Relaxed crystal structures

Rb2Cd2TeO6 (C2/m), relaxed in r2SCAN:
{"group": "C2/m", "cell": {"a": 5.799, "b": 9.785, "c": 6.845, "beta": 108.78}, "sites": [["Rb", "4g", 0, 0.1766, 0], ["Cd", "4h", 0, 0.3356, 0.5], ["Te", "2c", 0, 0, 0.5], ["O", "4i", 0.2179, 0, 0.333], ["O", "8j", 0.2026, 0.1435, 0.6705]]}

RbTeO3 (Fm-3m), relaxed in r2SCAN:
{"group": "Fm-3m", "cell": {"a": 8.253}, "sites": [["Rb", "8c", 0.25, 0.25, 0.25], ["Te", "4a", 0, 0, 0], ["Te", "4b", 0.5, 0.5, 0.5], ["O", "24e", 0.2387, 0, 0]]}

RbTeO3 (Fm-3m), relaxed in HSE06:
{"group": "Fm-3m", "cell": {"a": 8.229}, "sites": [["Rb", "8c", 0.25, 0.25, 0.25], ["Te", "4a", 0, 0, 0], ["Te", "4b", 0.5, 0.5, 0.5], ["O", "24e", 0.2379, 0, 0]]}

Ac2O2Te (I4/mmm), relaxed in r2SCAN:
{"group": "I4/mmm", "cell": {"a": 4.258, "c": 13.64}, "sites": [["Ac", "4e", 0, 0, 0.3426], ["O", "4d", 0, 0.5, 0.25], ["Te", "2a", 0, 0, 0]]}

Ac2ThO4Te (P4/mmm), relaxed in r2SCAN:
{"group": "P4/mmm", "cell": {"a": 4.113, "c": 9.741}, "sites": [["Th", "1a", 0, 0, 0], ["Ac", "2h", 0.5, 0.5, 0.2768], ["O", "4i", 0, 0.5, 0.1403], ["Te", "1b", 0, 0, 0.5]]}

Pb2MgTeO6 (Fm-3m), relaxed in r2SCAN:
{"group": "Fm-3m", "cell": {"a": 7.985}, "sites": [["Pb", "8c", 0.25, 0.25, 0.25], ["Te", "4a", 0, 0, 0], ["Mg", "4b", 0.5, 0.5, 0.5], ["O", "24e", 0.2405, 0, 0]]}

Ac2Th2O6Te (I4/mmm), relaxed in r2SCAN:
{"group": "I4/mmm", "cell": {"a": 4.063, "c": 25.168}, "sites": [["Ac", "4e", 0, 0, 0.4131], ["Th", "4e", 0, 0, 0.1952], ["O", "8g", 0, 0.5, 0.1405], ["O", "4d", 0, 0.5, 0.25], ["Te", "2a", 0, 0, 0]]}

LaAcO2Te (Cmcm), relaxed in r2SCAN:
{"group": "Cmcm", "cell": {"a": 5.939, "b": 13.415, "c": 5.935}, "sites": [["La", "4c", 0, 0.5863, 0.25], ["Ac", "4c", 0, 0.9033, 0.25], ["Te", "4c", 0, 0.2493, 0.25], ["O", "8e", 0.255, 0, 0]]}

PbGeTeO6 (P312), relaxed in r2SCAN:
{"group": "P312", "cell": {"a": 5.101, "c": 5.482}, "sites": [["Pb", "1a", 0, 0, 0], ["Ge", "1d", "1/3", "2/3", 0.5], ["Te", "1f", "2/3", "1/3", 0.5], ["O", "6l", 0.3799, 0.9958, 0.304]]}

Ac2Th2O6Te (P4/nmm), relaxed in r2SCAN:
{"group": "P4/nmm", "origin": 2, "cell": {"a": 4.062, "c": 25.179}, "sites": [["Ac", "2c", 0.25, 0.25, 0.0535], ["Ac", "2c", 0.25, 0.25, 0.2273], ["Th", "2c", 0.25, 0.25, 0.6644], ["Th", "2c", 0.25, 0.25, 0.4452], ["Te", "2c", 0.25, 0.25, 0.8596], ["O", "2a", 0.75, 0.25, 0], ["O", "2b", 0.75, 0.25, 0.5], ["O", "4f", 0.75, 0.25, 0.281], ["O", "4f", 0.75, 0.25, 0.3904]]}

Ac2Th2O6Te (Cmcm), relaxed in r2SCAN:
{"group": "Cmcm", "cell": {"a": 5.832, "b": 24.893, "c": 5.843}, "sites": [["Th", "4c", 0, 0.0529, 0.25], ["Ac", "4c", 0, 0.4448, 0.25], ["Th", "4c", 0, 0.6585, 0.25], ["Ac", "4c", 0, 0.8335, 0.25], ["Te", "4c", 0, 0.2515, 0.25], ["O", "8e", 0.2301, 0, 0], ["O", "16h", 0.252, 0.1169, 0.0166]]}
